Relaxed surfaces of SbSc4Te3 (P63/mmc)

Miller indices refer to the conventional cell with roughly a = 4.2 Å, c = 27.5 Å. A slab's termination, or an adsorbate's site, needn't be the most stable one. Unless it was free, the lattice is the bulk crystal's, which may come from another functional.

A (10-10) slab (6 Sb, 24 Sc and 18 Te atoms), relaxed in r2SCAN:
48
Lattice="4.1734 0 0 0 27.2238 0 0 0 26.9477" pbc="T T F"
Te 2.087 17.074 7.537
Te 2.087 23.762 7.537
Sc 0 15.373 8.919
Sc 0 18.621 8.867
Sc 0 22.215 8.867
Sc 0 25.463 8.919
Sb 2.087 0.047 9.698
Te 2.087 6.806 9.727
Sb 2.087 13.565 9.698
Te 2.087 20.418 9.956
Sc 0 1.448 11.095
Sc 0 5.224 11.083
Sc 0 8.388 11.083
Sc 0 12.163 11.095
Te 0 17.015 11.258
Te 0 23.821 11.258
Te 2.087 3.37 12.108
Te 2.087 10.242 12.108
Sc 2.087 15.185 12.302
Sc 2.087 25.651 12.302
Sc 2.087 18.712 12.402
Sc 2.087 22.123 12.402
Te 0 6.806 13.448
Sb 0 0 13.474
Sb 0 13.612 13.474
Te 0 20.418 13.499
Sc 2.087 5.1 14.546
Sc 2.087 8.511 14.546
Sc 2.087 1.573 14.645
Sc 2.087 12.039 14.645
Te 2.087 16.982 14.839
Te 2.087 23.854 14.839
Te 0 3.403 15.69
Te 0 10.209 15.69
Sc 0 15.06 15.853
Sc 0 18.836 15.865
Sc 0 22 15.865
Sc 0 25.775 15.853
Te 2.087 6.806 16.991
Sb 2.087 13.659 17.25
Te 2.087 20.418 17.221
Sb 2.087 27.177 17.25
Sc 0 1.761 18.029
Sc 0 11.851 18.029
Sc 0 5.009 18.08
Sc 0 8.603 18.08
Te 2.087 3.462 19.411
Te 2.087 10.15 19.411

A (10-16) slab (8 Sb, 32 Sc and 24 Te atoms), relaxed in r2SCAN:
64
Lattice="4.1734 0 0 0 34.8053 0 0 0 27.245" pbc="T T F"
Sc 0 17.862 8.002
Te 0 11.041 8.06
Te 0 15.084 8.057
Sc 2.087 13.025 8.452
Sb 2.087 19.217 9.134
Te 0 32.193 9.073
Sb 0 1.521 9.171
Sc 0 8.484 9.334
Te 0 5.635 9.492
Sc 2.087 34.292 9.509
Sc 2.087 3.42 9.712
Sc 2.087 16.186 10.09
Sc 0 29.537 10.23
Te 0 22.547 10.351
Te 0 26.657 10.464
Sc 2.087 24.506 10.78
Te 2.087 9.197 11.088
Sc 0 11.267 11.066
Sc 0 19.527 11.107
Te 2.087 13.338 11.242
Sc 2.087 6.323 11.561
Sb 0 16.737 12.065
Te 2.087 30.123 12.051
Sc 0 32.263 12.051
Sc 0 1.403 12.163
Sb 2.087 34.229 12.309
Te 2.087 3.533 12.575
Sc 2.087 27.26 12.576
Te 2.087 20.24 13.171
Sc 0 22.38 13.229
Sc 0 14.052 13.281
Te 0 6.851 13.632
Te 2.087 24.476 13.613
Sc 2.087 8.948 14.016
Sc 2.087 17.276 13.964
Te 0 11.088 14.074
Sc 0 4.068 14.669
Te 0 27.795 14.67
Sb 0 31.904 14.936
Sc 2.087 29.925 15.082
Te 0 1.204 15.194
Sb 2.087 14.591 15.18
Sc 2.087 33.871 15.194
Sc 0 25.005 15.684
Te 0 17.99 16.003
Sc 2.087 11.801 16.138
Sc 2.087 20.061 16.179
Te 0 22.131 16.157
Sc 0 6.821 16.465
Te 2.087 4.671 16.781
Te 2.087 8.78 16.894
Sc 2.087 1.791 17.015
Sc 0 15.142 17.155
Sc 0 27.908 17.533
Sc 0 31.842 17.736
Te 2.087 25.693 17.753
Sc 2.087 22.844 17.911
Sb 0 12.111 18.111
Sb 2.087 29.807 18.074
Te 2.087 33.94 18.172
Sc 0 18.303 18.793
Sc 2.087 13.466 19.243
Te 2.087 16.244 19.188
Te 2.087 20.287 19.185

A (10-18) slab (10 Sb, 40 Sc and 30 Te atoms), relaxed in r2SCAN:
80
Lattice="4.1734 0 0 0 39.7137 0 0 0 26.4725" pbc="T T F"
Te 0 10.35 7.407
Te 0 0.411 7.497
Sc 2.087 12.407 8.042
Sb 0 14.499 7.978
Sc 2.087 2.385 8.113
Te 0 4.587 8.079
Sc 0 7.524 8.134
Te 0 24.478 8.141
Sb 0 34.438 8.099
Sc 0 37.236 8.255
Sc 2.087 16.377 8.651
Te 0 18.672 8.749
Sc 0 21.613 8.835
Sc 2.087 26.437 8.83
Te 0 28.648 8.925
Sc 0 31.725 8.976
Te 2.087 7.878 10.006
Te 2.087 37.689 10.118
Sc 2.087 34.693 10.163
Sc 2.087 4.939 10.269
Sc 0 0.047 10.445
Sc 0 10.018 10.377
Te 2.087 21.944 10.686
Sb 2.087 11.978 10.801
Sb 2.087 31.854 10.811
Te 2.087 2.053 10.911
Sc 0 13.969 10.943
Sc 2.087 19.004 10.911
Sc 0 23.996 11.092
Sc 2.087 28.98 11.175
Te 2.087 16.058 11.476
Te 2.087 26.017 11.61
Te 0 5.224 12.432
Te 0 35.019 12.447
Sc 0 32.032 12.765
Sc 2.087 7.345 12.907
Sc 0 2.326 12.952
Sc 2.087 37.054 12.966
Te 0 19.257 13.067
Sb 0 9.331 13.236
Sb 0 29.188 13.236
Te 0 39.119 13.406
Sc 0 16.336 13.521
Sc 2.087 21.322 13.507
Sc 2.087 11.317 13.565
Sc 0 26.344 13.708
Te 0 13.438 14.04
Te 0 23.357 14.026
Te 2.087 32.359 14.862
Te 2.087 2.604 14.997
Sc 2.087 29.395 15.297
Sc 0 34.379 15.38
Sc 0 4.693 15.53
Te 2.087 16.609 15.561
Sc 2.087 39.371 15.562
Sb 2.087 6.684 15.672
Sb 2.087 26.521 15.662
Te 2.087 36.432 15.787
Sc 0 18.615 16.028
Sc 0 8.644 16.096
Sc 2.087 13.723 16.203
Sc 2.087 23.683 16.31
Te 2.087 20.686 16.355
Te 2.087 10.784 16.467
Sc 0 26.651 17.496
Te 0 29.728 17.548
Sc 2.087 31.939 17.642
Sc 0 36.762 17.638
Te 0 39.704 17.723
Sc 2.087 2.285 17.822
Sc 0 21.14 18.218
Sc 0 11.138 18.338
Te 0 33.898 18.332
Sc 2.087 6.255 18.431
Te 0 14.075 18.393
Sc 2.087 16.277 18.359
Sb 0 23.937 18.373
Sb 0 4.163 18.494
Te 0 18.25 18.976
Te 0 8.312 19.065

A (10-12) slab (6 Sb, 24 Sc and 18 Te atoms), relaxed in r2SCAN:
48
Lattice="4.1734 0 0 0 28.1672 0 0 0 25.3798" pbc="T T F"
Te 0 6.585 7.466
Te 0 16.988 7.712
Sc 0 25.866 8.427
Sc 2.087 4.686 8.47
Sc 2.087 15.002 8.637
Te 0 2.758 8.919
Sb 0 13.065 8.973
Sb 2.087 27.499 9.021
Sc 2.087 7.778 9.144
Sc 2.087 18.154 9.388
Te 0 23.317 9.459
Sc 2.087 11.391 10.028
Sc 2.087 21.55 10.484
Te 0 9.323 10.596
Sc 0 0.317 10.728
Te 0 19.588 10.917
Te 2.087 5.688 11.102
Sc 2.087 25.06 11.087
Te 2.087 16.013 11.305
Sc 0 3.717 11.709
Sc 0 14.006 11.888
Te 2.087 1.721 12.33
Sc 0 7.093 12.546
Sb 2.087 12.228 12.69
Sb 0 26.312 12.69
Sc 0 17.364 12.834
Te 2.087 22.736 13.05
Sc 0 10.451 13.491
Sc 0 20.74 13.671
Te 2.087 8.444 14.075
Te 2.087 18.769 14.278
Sc 2.087 27.564 14.293
Te 0 4.869 14.463
Sc 0 24.14 14.652
Te 0 15.134 14.784
Sc 2.087 2.907 14.896
Sc 2.087 13.066 15.352
Te 0 1.14 15.921
Sc 2.087 6.303 15.991
Sc 2.087 16.679 16.236
Sb 0 11.392 16.406
Sb 2.087 25.125 16.359
Te 0 21.699 16.461
Sc 2.087 9.455 16.743
Sc 2.087 19.771 16.91
Sc 0 26.758 16.952
Te 0 7.469 17.668
Te 0 17.872 17.913

A (10-11) slab (6 Sb, 24 Sc and 18 Te atoms), relaxed in r2SCAN with the first 20 atoms held:
48
Lattice="4.1734 0 0 2.0867 27.4627 0 0 0 27.2021" pbc="T T F"
Te 4.173 19.289 11.54
Sc 2.087 10.809 11.63
Te 4.173 2.098 11.689
Te 2.087 15.75 12.286
Sb 4.173 26.036 12.436
Te 4.173 8.859 12.586
Sc 4.173 13.8 13.242
Te 2.087 22.511 13.184
Te 2.087 5.32 13.332
Sc 4.173 17.299 13.707
Sc 2.087 27.452 13.84
Sb 2.087 12.066 14.228
Sc 4.173 20.644 14.151
Sc 4.173 3.489 14.304
Sc 4.173 24.144 14.616
Sc 4.173 6.834 14.748
Te 2.087 18.813 15.123
Sc 4.173 10.333 15.213
Te 2.087 1.622 15.272
Te 4.173 15.274 15.869
Sc 4.173 25.272 8.182
Sb 2.087 27.009 8.574
Te 4.173 16.218 8.686
Te 4.173 22.82 9.504
Te 4.173 5.8 9.686
Sc 2.087 14.328 9.835
Sc 2.087 17.65 10.164
Sc 2.087 0.43 10.352
Sb 4.173 12.445 10.458
Sc 2.087 21.137 10.72
Sc 2.087 4.04 10.811
Sc 2.087 24.729 10.827
Sc 2.087 7.22 11.217
Te 2.087 8.4 16.061
Sb 2.087 25.503 16.128
Sc 2.087 13.261 16.739
Te 4.173 21.988 16.796
Te 4.173 4.84 16.971
Sc 2.087 16.931 17.25
Sc 4.173 27.101 17.288
Sc 2.087 20.144 17.573
Sc 2.087 2.892 17.824
Sb 4.173 11.687 17.969
Sc 2.087 6.534 18.246
Sc 2.087 9.793 18.552
Te 4.173 18.339 18.756
Te 4.173 1.136 18.889
Te 4.173 7.943 19.729

A (20-21) slab (12 Sb, 48 Sc and 36 Te atoms), relaxed in r2SCAN with the first 45 atoms held:
96
Lattice="4.1734 0 0 2.0867 54.5674 0 0 0 28.3042" pbc="T T F"
Te 2.087 36.959 11.838
Sc 2.087 1.026 11.868
Te 4.173 19.894 11.913
Sc 2.087 4.549 12.102
Sc 2.087 41.932 12.168
Sc 2.087 7.916 12.325
Sb 4.173 26.685 12.364
Sc 2.087 45.455 12.402
Sc 2.087 11.439 12.559
Sc 2.087 48.821 12.626
Te 4.173 33.476 12.814
Te 2.087 16.412 12.889
Sc 2.087 52.344 12.86
Te 4.173 2.75 13.19
Te 2.087 23.217 13.341
Sb 4.173 40.267 13.265
Te 4.173 9.555 13.641
Sc 2.087 28.19 13.671
Te 4.173 47.058 13.716
Sc 2.087 31.713 13.905
Sc 4.173 14.529 13.972
Sc 2.087 35.08 14.128
Sc 4.173 18.051 14.205
Sb 4.173 53.849 14.167
Sc 4.173 21.418 14.429
Sc 2.087 38.603 14.362
Te 2.087 6.073 14.618
Sc 4.173 24.941 14.663
Te 2.087 43.576 14.692
Te 4.173 29.914 14.993
Sb 2.087 12.864 15.068
Te 2.087 50.381 15.144
Te 4.173 36.719 15.445
Sc 4.173 0.787 15.474
Te 2.087 19.655 15.519
Sc 4.173 4.31 15.708
Sc 4.173 41.693 15.775
Sc 4.173 7.676 15.932
Sb 2.087 26.446 15.97
Sc 4.173 45.215 16.009
Sc 4.173 11.199 16.165
Sc 4.173 48.582 16.232
Te 2.087 33.237 16.421
Te 4.173 16.172 16.496
Sc 4.173 52.105 16.466
Te 2.087 44.036 7.509
Te 2.087 50.877 7.962
Sc 4.173 25.652 8.164
Sb 2.087 27.413 8.44
Sc 4.173 42.261 8.797
Sc 4.173 45.53 8.908
Te 2.087 33.774 9.115
Sc 4.173 49.211 9.153
Te 4.173 16.649 9.265
Sb 2.087 40.409 9.504
Sc 4.173 52.471 9.47
Te 4.173 23.287 9.647
Te 2.087 47.301 10.068
Sc 4.173 28.404 10.163
Sc 4.173 32.093 10.343
Sb 2.087 54.214 10.411
Sc 2.087 14.838 10.532
Sc 2.087 18.17 10.647
Sc 4.173 35.248 10.585
Sc 2.087 25.292 10.827
Sc 4.173 38.917 10.83
Te 4.173 6.317 10.945
Sc 2.087 21.688 10.971
Te 4.173 43.803 11.197
Sb 4.173 13.004 11.284
Te 2.087 30.217 11.32
Te 4.173 50.622 11.646
Te 2.087 2.509 16.688
Te 4.173 22.942 16.978
Sb 2.087 40.126 17.049
Te 2.087 9.329 17.136
Sc 4.173 28.069 17.121
Sc 4.173 31.355 17.448
Te 2.087 46.814 17.388
Sc 2.087 14.219 17.498
Sc 4.173 34.965 17.69
Sc 2.087 17.92 17.765
Sc 4.173 38.287 17.804
Sc 2.087 21.148 17.873
Sb 2.087 53.485 17.922
Te 4.173 5.831 18.266
Te 2.087 29.663 18.619
Sb 4.173 12.728 18.828
Sc 2.087 0.66 18.864
Te 2.087 36.481 19.071
Sc 2.087 3.92 19.181
Te 4.173 19.426 19.174
Sc 2.087 7.603 19.426
Sc 2.087 10.873 19.535
Te 4.173 2.255 20.371
Te 4.173 9.099 20.822

A (10-15) slab (8 Sb, 32 Sc and 24 Te atoms), relaxed in r2SCAN with the first 26 atoms held:
64
Lattice="4.1734 0 0 2.0867 32.6759 0 0 0 28.5055" pbc="T T F"
Sc 2.087 29.091 12.022
Sb 4.173 18.684 12.343
Sc 2.087 8.276 12.665
Te 2.087 26.353 13.096
Te 2.087 22.179 13.218
Sc 4.173 24.281 13.167
Sc 4.173 16.028 13.472
Sc 4.173 3.336 13.724
Te 2.087 5.508 13.72
Sb 2.087 1.346 13.849
Te 4.173 29.86 13.978
Sc 2.087 32.032 13.974
Sc 2.087 19.341 14.226
Sc 2.087 11.087 14.531
Te 4.173 13.189 14.48
Te 4.173 9.015 14.602
Sc 4.173 27.092 15.033
Sb 2.087 16.685 15.355
Sc 4.173 6.277 15.676
Te 4.173 24.354 16.108
Te 4.173 20.18 16.229
Sc 2.087 22.282 16.178
Sc 2.087 14.029 16.484
Sc 2.087 1.337 16.735
Te 4.173 3.509 16.731
Sb 2.087 32.023 16.86
Sc 4.173 19.51 8.163
Te 4.173 16.752 8.358
Te 4.173 12.687 8.505
Sc 2.087 14.696 8.784
Sb 2.087 20.909 9.229
Sc 4.173 10.213 9.942
Te 4.173 28.281 10.059
Te 4.173 24.209 10.218
Sc 2.087 26.226 10.307
Sc 2.087 17.967 10.383
Te 4.173 7.415 10.582
Sb 4.173 3.268 10.66
Sc 2.087 5.213 10.922
Te 2.087 31.863 10.972
Sc 2.087 1.229 11.083
Sc 4.173 21.357 11.172
Sc 4.173 13.096 11.485
Te 2.087 15.172 11.541
Te 2.087 11.021 11.634
Te 2.087 27.92 16.932
Sc 4.173 30.064 17.043
Sc 4.173 17.3 17.348
Sc 4.173 9.135 17.378
Te 2.087 11.112 17.485
Te 2.087 7.023 17.814
Sc 2.087 25.205 18.104
Sb 4.173 14.369 18.446
Sc 2.087 4.199 18.481
Sc 4.173 20.472 19.052
Te 2.087 22.489 19.103
Te 2.087 18.453 19.409
Sc 2.087 15.702 19.579
Sc 2.087 32.216 19.627
Te 2.087 1.651 19.788
Sc 2.087 28.291 19.753
Te 4.173 26.116 20.088
Sb 4.173 30.219 20.086
Sc 4.173 23.383 20.793
